Relaxed structures: Fm-3m Ag(100) on P21/c Bi2O3(010)

10 cells of Ag(100) on 2 of Bi2O3(010), with [011] along [100]; the film is strained by +1.7% and −4.9% in the plane and +2.1% along its normal. The learned potential PET-MAD placed the film on the substrate, for up to three pairs of terminations. DFT then relaxed up to 6 Å on each side of the interface, with the rest of the substrate held and the rest of the film rigid, and the same atoms of each slab alone.

The strained slab of Fm-3m Ag(100) alone (Ag60), relaxed in r2SCAN+rVV10:
60
Lattice="5.8694 0 0 -0.1272 13.7384 0 0 0 24" pbc="T T F"
Ag 2.629 2.176 6.814
Ag 5.564 2.176 6.814
Ag 2.603 4.923 6.814
Ag 5.538 4.923 6.814
Ag 2.578 7.671 6.814
Ag 5.513 7.671 6.814
Ag 2.552 10.419 6.814
Ag 5.487 10.419 6.814
Ag 2.527 13.166 6.814
Ag 5.462 13.166 6.814
Ag 1.176 0.8 8.869
Ag 4.111 0.8 8.869
Ag 1.151 3.548 8.869
Ag 4.085 3.548 8.869
Ag 1.125 6.296 8.869
Ag 4.06 6.296 8.869
Ag 1.1 9.043 8.869
Ag 4.035 9.043 8.869
Ag 1.075 11.791 8.869
Ag 4.009 11.791 8.869
Ag 2.631 2.175 10.957
Ag 5.566 2.175 10.957
Ag 2.606 4.923 10.957
Ag 5.54 4.923 10.957
Ag 2.58 7.67 10.957
Ag 5.515 7.67 10.957
Ag 2.555 10.418 10.957
Ag 5.489 10.418 10.957
Ag 2.529 13.166 10.957
Ag 5.464 13.166 10.957
Ag 1.177 0.803 13.043
Ag 4.112 0.803 13.043
Ag 1.152 3.55 13.043
Ag 4.086 3.55 13.043
Ag 1.126 6.298 13.043
Ag 4.061 6.298 13.043
Ag 1.101 9.046 13.043
Ag 4.036 9.046 13.043
Ag 1.075 11.793 13.043
Ag 4.01 11.793 13.043
Ag 2.63 2.17 15.131
Ag 5.565 2.17 15.131
Ag 2.605 4.918 15.131
Ag 5.539 4.918 15.131
Ag 2.579 7.665 15.131
Ag 5.514 7.665 15.131
Ag 2.554 10.413 15.131
Ag 5.489 10.413 15.131
Ag 2.528 13.161 15.131
Ag 5.463 13.161 15.131
Ag 1.173 0.798 17.186
Ag 4.108 0.798 17.186
Ag 1.148 3.546 17.186
Ag 4.082 3.546 17.186
Ag 1.122 6.293 17.186
Ag 4.057 6.293 17.186
Ag 1.097 9.041 17.186
Ag 4.032 9.041 17.186
Ag 1.071 11.789 17.186
Ag 4.006 11.789 17.186
